Relaxed structures from a DFT study of these cases:
- Al on Ga's site with added H near the interface of amorphous Al2O3 on amorphous InGa3Zn2O8
- Al on Ga's site near the interface of amorphous Al2O3 on amorphous InGa3Zn2O8

They can include metastable forms and reference structures, such as a clean host or a free molecule. Learned potentials proposed many of the starting structures, and made any amorphous part.

A periodic cell (Al53Ga29HIn10O158Zn20, charge +1), relaxed in r2SCAN:
271
Lattice="11 0 0 0 11 0 0 0 25.3497" pbc="T T T"
Ga 8.361 3.882 0.223
O 7.857 9.373 0.244
O 0.282 9.902 0.292
In 2.514 3.895 0.425
Zn 7.52 0.316 0.692
Zn 3.601 0.677 0.674
O 5.62 7.196 0.777
Ga 5.542 5.226 0.947
Ga 9.583 9.09 0.925
Ga 3.429 7.33 1.006
O 5.789 3.18 1.205
O 8.941 5.441 1.171
O 3.684 5.459 1.169
In 10.97 6.183 1.238
O 1.508 7.716 1.203
O 8.972 2.808 1.624
O 2.987 2.289 1.68
Zn 10.917 2.878 1.678
O 3.287 10.114 1.741
O 0.375 0.999 1.752
Zn 1.444 9.676 1.903
O 6.263 0.343 2.186
O 8.988 10.545 2.161
O 0.77 4.468 2.334
O 9.858 7.793 2.326
Ga 6.027 2.087 2.619
O 6.006 5.482 2.793
Zn 8.303 6.411 2.761
O 3.916 7.817 2.789
Ga 10.319 0.379 3.128
O 7.253 7.986 3.131
Zn 8.639 3.708 3.246
Ga 5.614 7.263 3.29
Ga 2.799 2.005 3.457
Ga 3.848 9.878 3.457
In 7.29 10.002 3.455
O 0.377 9.824 3.611
O 4.63 2.541 3.862
Zn 4.728 4.579 3.863
O 0.927 6.722 3.898
O 7.266 2.448 3.953
Ga 10.684 8.073 3.966
Ga 1.243 4.818 4.083
O 2.851 0.345 4.155
O 10.024 1.785 4.317
O 8.719 5.242 4.308
Zn 2.77 7.143 4.313
O 5.419 9.794 4.409
O 1.742 2.951 4.589
O 3.093 5.218 4.691
O 8.536 10.66 5.021
O 2.954 8.908 5.053
Zn 1.591 10.331 5.144
Ga 8.319 1.527 5.207
O 5.187 7.209 5.155
Ga 5.475 2.495 5.551
O 5.888 4.294 5.596
O 9.996 7.998 5.641
Zn 10.71 2.905 5.85
O 0.507 4.702 5.834
Ga 4.638 8.826 5.933
O 6.664 1.253 6.187
In 7.803 4.986 6.201
Zn 4.782 5.841 6.393
O 8.772 2.88 6.495
In 2.43 3.867 6.533
Zn 10.718 6.327 6.589
O 4.05 2.447 6.744
In 9.103 9.556 6.729
O 0.556 10.258 6.721
O 4.555 10.432 6.961
Ga 6.322 10.845 7.306
O 7.059 9.186 7.363
O 0.945 2.487 7.466
O 9.15 5.763 7.503
O 1.327 7.037 7.461
O 6.278 5.979 7.669
Zn 1.382 0.609 7.788
O 3.627 5.097 7.766
O 4.212 8.052 7.803
Ga 0.828 8.714 7.809
O 8.893 0.267 8.099
Ga 4.415 1.885 8.446
In 8.035 2.203 8.46
O 10.088 8.813 8.481
Ga 3.752 9.789 8.533
O 6.082 1.067 8.742
Zn 2.824 6.666 8.738
O 3.104 0.685 8.831
In 6.126 7.757 8.79
Ga 5.403 4.808 8.954
O 1.991 9.461 8.988
O 7.094 3.956 9.071
Ga 0.378 2.757 9.245
Zn 8.762 5.075 9.243
O 9.648 3.217 9.544
O 0.281 0.873 9.717
O 4.475 3.255 9.657
Ga 9.605 10.955 9.819
O 1.608 3.987 9.86
Ga 9.447 7.93 9.946
O 5.209 9.684 9.885
O 4.846 6.27 10.036
O 7.696 7.469 10.054
Zn 1.969 0.025 10.392
O 9.946 6.228 10.405
Zn 6.316 0.398 10.623
O 8.209 1.027 10.568
O 2.015 6.922 10.599
H 4.589 9.509 10.649
Ga 3.082 3.373 10.853
O 9.819 9.492 10.998
In 0.657 5.407 11.201
O 3.081 9.771 11.387
O 2.452 1.745 11.49
In 9.152 2.609 11.698
Zn 7.861 6.314 11.735
Al 4.513 6.313 11.8
Ga 2.213 8.243 11.896
O 3.659 4.691 12.027
O 5.287 1.056 12.098
O 0 3.527 12.078
O 8.188 4.458 12.132
O 6.073 6.865 12.417
Zn 3.656 0.204 12.614
O 10.278 1.038 12.788
Ga 1.042 1.562 12.755
O 3.553 7.4 12.903
Ga 9.873 9.123 12.856
O 8.528 7.84 12.956
O 0.658 8.343 12.996
O 0.641 5.665 13.291
Ga 6.194 1.883 13.438
O 1.931 0.056 13.478
Ga 6.767 8.215 13.537
O 8.038 2.106 13.615
O 6.004 3.688 13.696
Zn 4.111 4.117 13.783
Al 7.838 4.11 13.832
O 6.575 10.02 13.75
Al 0.179 4.074 13.878
O 1.409 2.789 14.014
Al 0.713 7.079 14.286
O 9.73 10.024 14.448
Ga 9.457 0.936 14.576
O 9.54 4.021 14.586
O 7.515 5.626 14.786
Al 3.777 7.5 14.759
O 4.223 5.705 15.003
O 3.403 9.304 15.045
O 5.528 1.351 15.122
O 5.779 7.615 15.076
Al 2.024 10.473 15.12
O 2.131 6.831 15.239
Al 6.5 10.828 15.294
O 10.356 7.291 15.352
O 3.331 3.434 15.514
Al 5.895 5.792 15.623
Al 8.79 6.505 15.739
Al 1.532 2.515 15.798
O 0.862 4.312 15.81
Al 2.563 5.153 15.845
O 8.085 0.372 15.9
O 10.579 1.913 15.853
O 2.346 0.951 16.022
Al 9.978 9.006 15.972
O 0.719 9.656 16.029
O 8.286 8.229 16.08
Al 4.834 2.701 16.174
Al 9.847 3.562 16.373
O 5.862 4.132 16.482
O 5.773 9.806 16.501
Al 6.618 8.218 16.739
Al 4.106 9.357 16.7
O 8.158 2.871 16.949
O 9.047 5.184 16.928
O 4.123 7.652 17.014
O 6.745 6.381 17.172
Al 7.38 4.423 17.369
Al 8.047 1.208 17.469
O 2.653 5.313 17.591
O 2.972 10.199 17.63
O 4.396 1.954 17.665
O 1.641 2.583 17.743
Al 1.221 9.631 17.759
Al 2.775 1.029 17.903
Al 2.953 6.984 18.146
O 10.271 9.131 18.084
O 10.418 3.478 18.178
O 1.489 7.965 18.224
O 6.622 0.623 18.328
Al 1.296 4.344 18.353
O 9.457 0.822 18.47
Al 0.021 1.812 18.52
O 6.937 8.552 18.461
O 1.001 0.226 18.564
O 0.221 5.736 18.59
Al 9.56 5.068 18.947
Al 7.343 6.849 18.93
Al 10.849 7.445 18.948
O 7.606 4.788 19.086
O 9.091 6.878 19.069
Al 5.225 1.569 19.216
Al 9.545 10.254 19.338
Al 6.47 10.076 19.379
O 3.485 0.944 19.666
O 4.824 9.36 19.664
O 3.551 6.803 19.776
O 6.05 2.925 20.133
O 1.99 4.245 20.068
O 6.056 6.453 20.09
O 0.573 1.91 20.233
O 8.052 10.082 20.228
Al 1.089 0.161 20.465
Al 6.239 4.713 20.527
O 5.807 0.476 20.627
Al 5.001 7.838 20.643
O 2.202 9.747 20.59
O 9.876 4.711 20.673
O 0.277 7.511 20.672
Al 3.878 10.484 20.676
Al 3.034 5.504 20.826
O 10.54 10.332 20.76
Al 1.4 3.035 21.246
O 4.465 4.622 21.406
Al 6.659 1.831 21.483
Al 0.128 5.842 21.531
Al 1.821 8.156 21.532
O 6.341 8.576 21.64
O 1.883 6.253 21.928
O 3.682 8.186 21.894
Al 7.7 9.57 21.895
O 8.341 2.349 21.975
O 7.277 4.888 22.036
Al 8.963 4.216 22.144
O 1.102 0.415 22.265
O 2.78 2.454 22.256
O 0.497 3.979 22.394
O 4.009 10.93 22.488
Al 10.722 10.184 22.582
Al 4.218 3.403 22.669
O 9.193 9.062 22.72
O 9.869 6.04 22.771
O 7.198 0.098 22.861
O 5.71 2.466 22.851
Al 2.575 0.826 23.041
O 0.911 8.838 23.04
Al 8.533 1.357 23.461
Al 6.66 5.772 23.452
O 5.084 6.391 23.493
Al 4.29 7.912 23.496
Al 5.468 10.798 23.53
Al 9.326 7.479 23.551
O 10.039 0.48 23.878
O 9.325 3.774 23.946
Al 0.09 3.978 24.07
O 7.661 7.114 24.063
O 5.453 9.144 24.169
O 4.106 3.489 24.433
O 2.161 0.558 24.698
O 2.958 8.02 24.652
Al 5.762 2.599 24.767
O 6.696 4.577 24.831
Al 1.131 8.394 24.783
O 5.189 0.862 24.912
O 7.593 1.923 24.87
O 0.973 5.174 25.003
O 10.341 7.708 24.996
O 0.563 2.607 25.087
Al 6.647 8.192 25.083
Al 0.452 0.757 25.226

A periodic cell (Al53Ga29HIn10O158Zn20, net moment 1 μB), relaxed in r2SCAN:
271
Lattice="11 0 0 0 11 0 0 0 25.3497" pbc="T T T"
Ga 8.358 3.91 0.228
O 7.864 9.377 0.213
O 0.277 9.902 0.274
In 2.502 3.9 0.443
Zn 7.571 0.333 0.718
Zn 3.594 0.675 0.68
O 5.599 7.191 0.717
Ga 9.58 9.087 0.924
Ga 5.533 5.229 0.957
Ga 3.434 7.343 0.995
O 8.947 5.467 1.15
O 5.778 3.188 1.203
O 3.676 5.469 1.153
In 10.983 6.187 1.249
O 1.511 7.727 1.188
O 8.965 2.822 1.607
O 2.981 2.282 1.676
Zn 10.911 2.856 1.698
O 3.284 10.092 1.713
O 0.35 0.976 1.764
Zn 1.429 9.709 1.901
O 8.979 10.553 2.126
O 6.266 0.347 2.174
O 0.792 4.449 2.308
O 9.864 7.796 2.323
Ga 6.031 2.091 2.617
O 6.007 5.502 2.79
Zn 8.301 6.402 2.763
O 3.93 7.816 2.772
O 7.254 7.999 3.086
Ga 10.276 0.371 3.17
Zn 8.692 3.673 3.281
Ga 5.622 7.28 3.321
Ga 3.846 9.852 3.435
Ga 2.814 2.001 3.459
In 7.285 10.013 3.469
O 0.374 9.826 3.606
O 0.946 6.707 3.843
O 4.639 2.533 3.863
O 7.273 2.453 3.937
Zn 4.774 4.568 3.9
Ga 10.709 8.061 3.958
O 2.856 0.328 4.125
Ga 1.259 4.803 4.066
O 10.003 1.878 4.267
O 8.731 5.247 4.305
Zn 2.792 7.121 4.297
O 5.412 9.759 4.387
O 1.742 2.94 4.579
O 3.102 5.203 4.666
O 8.682 10.69 4.909
O 2.946 8.89 5.032
Zn 1.602 10.323 5.134
Ga 8.313 1.534 5.208
O 5.173 7.207 5.154
Ga 5.486 2.446 5.563
O 5.912 4.255 5.615
O 10.068 7.997 5.651
O 0.518 4.711 5.817
Zn 10.71 2.91 5.854
Ga 4.618 8.837 5.953
O 6.657 1.137 6.102
In 7.836 4.99 6.213
Zn 4.837 5.834 6.401
O 8.754 2.884 6.503
In 2.449 3.866 6.518
Zn 10.754 6.325 6.605
O 4.037 2.411 6.728
In 9.156 9.59 6.685
O 0.596 10.273 6.734
O 4.548 10.42 6.991
O 7.122 9.159 7.208
O 0.954 2.479 7.444
Ga 6.324 10.804 7.371
O 9.187 5.783 7.535
O 1.316 7.013 7.573
Zn 1.527 0.627 7.719
O 3.674 5.068 7.742
O 6.34 5.986 7.663
O 4.237 8.02 7.764
Ga 0.872 8.73 7.822
O 8.869 0.267 8.073
Ga 4.432 1.895 8.443
In 8.031 2.218 8.488
O 10.113 8.849 8.496
O 6.117 1.144 8.697
Zn 2.939 6.692 8.662
In 6.216 7.812 8.723
Ga 3.875 9.752 8.67
O 3.136 0.693 8.872
Ga 5.445 4.817 8.967
O 2.066 9.423 8.991
O 7.117 3.981 9.136
Ga 0.371 2.744 9.215
Zn 8.759 5.099 9.252
O 9.656 3.245 9.557
O 5.496 9.661 9.638
O 0.257 0.881 9.732
O 4.492 3.265 9.664
O 1.616 3.972 9.842
Ga 9.592 10.947 9.786
Ga 9.451 7.94 9.923
O 4.845 6.268 9.991
O 7.731 7.317 10.108
Zn 1.911 0.007 10.344
O 10.053 6.283 10.523
Zn 6.292 0.224 10.556
O 8.202 1.008 10.565
Ga 3.089 3.332 10.829
O 2.341 6.878 10.783
O 9.778 9.486 11.014
In 0.795 5.385 11.223
H 6.375 7.264 11.382
O 3.023 9.82 11.361
O 2.451 1.74 11.514
Al 4.083 6.419 11.613
In 9.164 2.568 11.681
Zn 8.427 6.251 11.858
O 5.316 1.038 12.045
O 3.532 4.702 12.023
Ga 2.195 8.369 12.004
O 10.997 3.528 12.086
O 8.205 4.425 12.174
O 5.854 7.174 12.204
Zn 3.66 0.223 12.529
O 10.276 1.024 12.826
Ga 1.048 1.54 12.765
Ga 9.851 9.163 12.861
O 3.46 7.425 13.023
O 8.485 7.843 12.984
O 0.609 8.339 13.029
O 0.623 5.659 13.316
Ga 6.184 1.853 13.399
O 1.944 0.044 13.493
Ga 6.723 8.282 13.525
O 8.026 2.098 13.641
O 5.989 3.666 13.691
Zn 4.123 4.163 13.747
O 6.608 10.071 13.769
Al 0.155 4.054 13.866
Al 7.825 4.056 13.861
O 1.369 2.769 14.04
Al 0.708 7.069 14.315
O 9.702 10.018 14.47
Ga 9.449 0.94 14.6
O 9.533 4.006 14.609
O 7.505 5.615 14.767
Al 3.745 7.499 14.831
O 4.213 5.703 15.028
O 5.782 7.604 15.033
O 5.524 1.358 15.118
O 3.389 9.306 15.09
Al 2.026 10.479 15.132
O 2.1 6.813 15.306
Al 6.5 10.855 15.319
O 10.337 7.283 15.363
O 3.319 3.433 15.502
Al 5.891 5.782 15.618
Al 8.769 6.501 15.747
Al 1.516 2.507 15.813
O 8.086 0.372 15.931
O 10.572 1.901 15.897
O 0.847 4.296 15.854
Al 2.553 5.127 15.86
O 2.34 0.951 16.044
Al 9.971 9.001 15.984
O 0.712 9.659 16.037
O 8.278 8.226 16.09
Al 4.822 2.7 16.158
Al 9.856 3.564 16.389
O 5.862 4.125 16.477
O 5.77 9.797 16.496
Al 6.615 8.218 16.739
Al 4.103 9.369 16.73
O 9.03 5.181 16.931
O 8.156 2.868 16.967
O 4.118 7.65 16.998
O 6.734 6.384 17.16
Al 7.372 4.412 17.375
Al 8.042 1.209 17.493
O 2.658 5.3 17.606
O 4.394 1.957 17.661
O 2.965 10.204 17.657
O 1.636 2.581 17.761
Al 1.215 9.635 17.767
Al 2.771 1.036 17.914
Al 2.943 6.978 18.138
O 10.264 9.13 18.088
O 10.411 3.482 18.194
O 1.484 7.966 18.222
O 6.611 0.612 18.331
Al 1.282 4.344 18.352
O 9.45 0.828 18.49
Al 0.014 1.814 18.526
O 6.923 8.545 18.465
O 0.987 0.226 18.572
O 0.21 5.742 18.576
Al 7.333 6.844 18.934
Al 10.842 7.446 18.948
Al 9.553 5.072 18.951
O 7.595 4.796 19.086
O 9.082 6.881 19.069
Al 5.221 1.565 19.215
Al 9.545 10.258 19.345
Al 6.46 10.065 19.398
O 4.801 9.361 19.644
O 3.48 0.951 19.669
O 3.542 6.804 19.769
O 6.055 2.917 20.128
O 1.966 4.254 20.073
O 6.04 6.447 20.085
O 0.564 1.912 20.24
O 8.052 10.091 20.225
Al 1.079 0.165 20.473
Al 6.224 4.707 20.532
O 5.795 0.469 20.625
Al 4.988 7.84 20.633
O 2.19 9.751 20.584
O 9.872 4.714 20.671
O 0.274 7.507 20.668
Al 3.867 10.483 20.677
Al 3.025 5.505 20.823
O 10.535 10.331 20.767
Al 1.388 3.039 21.253
O 4.451 4.605 21.385
Al 6.655 1.821 21.489
Al 0.126 5.84 21.54
Al 1.813 8.162 21.533
O 6.34 8.599 21.589
O 1.883 6.259 21.929
O 3.676 8.205 21.88
Al 7.698 9.581 21.893
O 8.336 2.353 21.97
O 7.27 4.888 22.03
Al 8.957 4.221 22.146
O 1.097 0.418 22.268
O 2.768 2.458 22.257
O 0.487 3.986 22.399
O 3.998 10.936 22.483
Al 10.714 10.189 22.592
Al 4.208 3.406 22.672
O 9.186 9.064 22.716
O 7.187 0.112 22.844
O 5.701 2.472 22.844
O 9.854 6.045 22.763
Al 2.567 0.832 23.049
O 0.905 8.84 23.033
Al 6.65 5.772 23.447
O 5.074 6.389 23.414
Al 8.527 1.372 23.465
Al 4.286 7.911 23.482
Al 5.458 10.809 23.528
Al 9.318 7.482 23.553
O 10.027 0.484 23.872
O 9.316 3.772 23.941
O 7.648 7.12 24.042
Al 0.083 3.971 24.079
O 5.458 9.145 24.137
O 4.095 3.498 24.431
O 2.956 8.02 24.631
O 2.149 0.559 24.701
Al 5.752 2.603 24.771
O 6.689 4.585 24.827
Al 1.128 8.396 24.782
O 5.161 0.873 24.897
O 7.577 1.92 24.866
O 0.966 5.174 24.995
O 10.341 7.707 24.987
O 0.549 2.599 25.09
Al 6.648 8.204 25.072
Al 0.442 0.755 25.24

A periodic cell (Al53Ga29HIn10O158Zn20, net moment 1 μB), relaxed in r2SCAN:
271
Lattice="11 0 0 0 11 0 0 0 25.3497" pbc="T T T"
Ga 8.36 3.907 0.224
O 7.862 9.379 0.213
O 0.279 9.903 0.275
In 2.506 3.901 0.439
Zn 7.563 0.337 0.716
Zn 3.599 0.667 0.679
O 5.597 7.188 0.713
Ga 9.579 9.091 0.917
Ga 5.534 5.231 0.964
Ga 3.437 7.342 1.003
O 8.945 5.465 1.144
O 5.777 3.19 1.204
O 3.676 5.467 1.159
In 10.979 6.189 1.242
O 1.512 7.727 1.191
O 8.971 2.817 1.6
O 2.98 2.277 1.668
Zn 10.915 2.861 1.689
O 3.285 10.084 1.716
O 0.352 0.979 1.764
Zn 1.429 9.705 1.902
O 8.974 10.556 2.122
O 6.257 0.349 2.174
O 0.788 4.455 2.302
O 9.853 7.797 2.313
Ga 6.018 2.093 2.619
O 5.994 5.501 2.802
Zn 8.292 6.394 2.756
O 3.928 7.807 2.788
O 7.247 7.988 3.097
Ga 10.27 0.377 3.162
Zn 8.693 3.657 3.277
Ga 2.798 1.998 3.45
Ga 5.617 7.274 3.357
Ga 3.844 9.845 3.44
In 7.276 10.007 3.457
O 0.364 9.828 3.602
O 0.928 6.713 3.847
O 4.621 2.536 3.86
O 7.258 2.459 3.938
Zn 4.748 4.571 3.9
Ga 10.69 8.068 3.95
O 2.857 0.327 4.123
Ga 1.242 4.806 4.061
O 9.976 1.876 4.263
O 8.716 5.234 4.297
Zn 2.77 7.127 4.31
O 5.41 9.744 4.39
O 1.727 2.941 4.565
O 3.081 5.209 4.675
O 8.652 10.688 4.909
O 2.948 8.891 5.046
Zn 1.598 10.32 5.124
Ga 8.281 1.526 5.21
O 5.173 7.193 5.189
Ga 5.446 2.44 5.566
O 5.872 4.25 5.625
O 10.022 7.998 5.633
Zn 10.678 2.909 5.838
O 0.484 4.706 5.803
Ga 4.625 8.833 5.968
O 6.619 1.134 6.097
In 7.799 4.963 6.193
Zn 4.802 5.819 6.436
O 8.723 2.87 6.508
In 2.414 3.868 6.515
Zn 10.689 6.316 6.576
O 3.997 2.408 6.731
In 9.098 9.569 6.672
O 0.573 10.293 6.711
O 4.539 10.402 7.018
O 7.062 9.134 7.175
O 0.922 2.472 7.414
Ga 6.322 10.806 7.379
O 9.131 5.762 7.508
O 1.249 7.044 7.503
Zn 1.524 0.633 7.689
O 6.287 5.949 7.713
O 3.606 5.076 7.766
O 4.214 7.998 7.795
Ga 0.825 8.759 7.796
O 8.761 0.243 8.055
Ga 4.399 1.881 8.441
In 7.993 2.222 8.501
O 10.08 8.905 8.504
Zn 2.837 6.707 8.589
O 6.081 1.139 8.708
In 6.205 7.803 8.72
Ga 3.857 9.733 8.693
O 3.104 0.674 8.868
Ga 5.429 4.805 9.034
O 2.042 9.379 8.985
Ga 0.322 2.709 9.178
O 7.098 3.972 9.21
Zn 8.74 5.114 9.263
O 9.626 3.228 9.554
O 0.214 0.846 9.663
O 4.439 3.249 9.668
O 5.475 9.634 9.676
Ga 9.557 10.908 9.747
O 1.549 3.932 9.831
Ga 9.484 7.935 9.945
O 4.867 6.229 10.113
O 7.748 7.381 10.051
Zn 1.85 10.97 10.321
O 10.036 6.251 10.399
Zn 6.28 0.216 10.565
O 8.187 0.987 10.559
O 2.237 6.822 10.743
Ga 3.004 3.262 10.803
O 9.822 9.487 11.019
In 0.66 5.325 11.21
O 3.002 9.806 11.332
O 2.388 1.674 11.487
Al 3.834 6.268 11.532
H 6.041 7.726 11.508
In 9.124 2.572 11.677
Zn 7.96 6.34 11.8
O 3.401 4.603 12.037
Ga 2.183 8.351 11.963
O 5.299 1.024 12.059
O 10.964 3.486 12.11
O 8.219 4.487 12.163
O 6.123 7.22 12.328
Zn 3.636 0.21 12.508
O 10.252 0.992 12.823
Ga 1.018 1.511 12.778
O 3.514 7.392 12.913
Ga 9.903 9.188 12.873
O 8.601 7.851 13.042
O 0.648 8.34 13.033
O 0.619 5.647 13.301
Ga 6.19 1.847 13.401
O 1.939 0.023 13.493
O 8.031 2.119 13.633
O 5.996 3.671 13.652
Zn 4.14 4.145 13.735
Ga 6.893 8.352 13.655
Al 7.836 4.084 13.838
O 6.67 10.136 13.813
Al 0.161 4.048 13.883
O 1.374 2.751 14.033
Al 0.709 7.056 14.302
O 9.738 10.027 14.5
Ga 9.456 0.938 14.609
O 9.533 4.018 14.619
Al 3.789 7.495 14.735
O 7.509 5.629 14.767
O 4.246 5.711 14.986
O 5.539 1.387 15.133
O 5.806 7.63 15.061
O 3.421 9.287 15.056
Al 2.051 10.469 15.133
O 2.144 6.819 15.239
O 10.377 7.279 15.397
Al 6.514 10.896 15.366
O 3.332 3.446 15.497
Al 5.904 5.805 15.626
Al 8.798 6.497 15.727
Al 1.533 2.513 15.806
O 0.869 4.309 15.825
Al 2.573 5.144 15.84
O 10.58 1.913 15.9
O 8.107 0.398 15.954
O 2.359 0.954 16.032
Al 10.001 8.998 16.001
O 0.747 9.647 16.042
O 8.285 8.224 16.068
Al 4.831 2.721 16.166
Al 9.848 3.566 16.393
O 5.87 4.145 16.475
O 5.783 9.809 16.514
Al 4.121 9.345 16.707
Al 6.626 8.221 16.756
O 9.041 5.191 16.934
O 8.159 2.885 16.988
O 4.155 7.643 17.03
O 6.747 6.387 17.177
Al 7.377 4.436 17.38
Al 8.059 1.229 17.516
O 2.666 5.312 17.588
O 2.99 10.202 17.63
O 4.406 1.972 17.665
O 1.652 2.587 17.75
Al 1.246 9.635 17.766
Al 2.79 1.035 17.902
Al 2.966 6.981 18.147
O 10.275 9.133 18.079
O 10.429 3.488 18.189
O 1.503 7.967 18.228
O 6.624 0.622 18.337
Al 1.299 4.35 18.345
O 9.471 0.834 18.499
Al 0.035 1.817 18.516
O 6.952 8.554 18.474
O 1.012 0.228 18.563
O 0.225 5.745 18.574
Al 7.351 6.849 18.946
Al 10.859 7.447 18.948
Al 9.568 5.076 18.95
O 7.609 4.804 19.095
O 9.1 6.886 19.077
Al 5.231 1.571 19.216
Al 9.556 10.258 19.343
Al 6.472 10.071 19.402
O 3.493 0.947 19.661
O 4.818 9.361 19.651
O 3.553 6.802 19.78
O 6.065 2.922 20.129
O 1.981 4.257 20.068
O 6.053 6.453 20.093
O 0.581 1.912 20.231
O 8.065 10.104 20.231
Al 1.094 0.166 20.467
Al 6.235 4.712 20.534
O 5.804 0.474 20.628
Al 5.001 7.843 20.642
O 2.204 9.752 20.58
O 9.885 4.714 20.67
O 0.289 7.508 20.669
Al 3.881 10.485 20.676
Al 3.035 5.504 20.829
O 10.552 10.326 20.76
Al 1.398 3.04 21.247
O 4.461 4.605 21.387
Al 6.663 1.826 21.49
Al 0.136 5.841 21.54
Al 1.826 8.164 21.534
O 6.353 8.603 21.597
O 1.892 6.258 21.934
O 3.685 8.21 21.886
Al 7.709 9.587 21.896
O 8.345 2.354 21.968
O 7.279 4.889 22.032
Al 8.966 4.223 22.143
O 1.105 0.42 22.262
O 2.777 2.458 22.252
O 0.498 3.985 22.396
O 4.007 10.939 22.482
Al 10.725 10.191 22.587
Al 4.215 3.406 22.671
O 9.197 9.066 22.715
O 7.195 0.114 22.849
O 5.709 2.473 22.845
O 9.862 6.045 22.761
Al 2.574 0.833 23.047
O 0.916 8.844 23.033
Al 6.655 5.772 23.449
O 5.081 6.392 23.41
Al 8.535 1.375 23.465
Al 9.323 7.482 23.55
Al 4.289 7.911 23.488
Al 5.465 10.809 23.529
O 10.036 0.486 23.869
O 9.323 3.771 23.938
O 7.654 7.12 24.043
Al 0.089 3.97 24.075
O 5.459 9.147 24.141
O 4.098 3.498 24.429
O 2.959 8.017 24.637
O 2.155 0.555 24.698
Al 5.755 2.606 24.772
O 6.69 4.584 24.828
Al 1.134 8.396 24.782
O 5.168 0.874 24.898
O 7.581 1.925 24.865
O 0.969 5.175 24.992
O 10.345 7.709 24.983
O 0.557 2.598 25.086
Al 6.649 8.201 25.072
Al 0.447 0.755 25.237
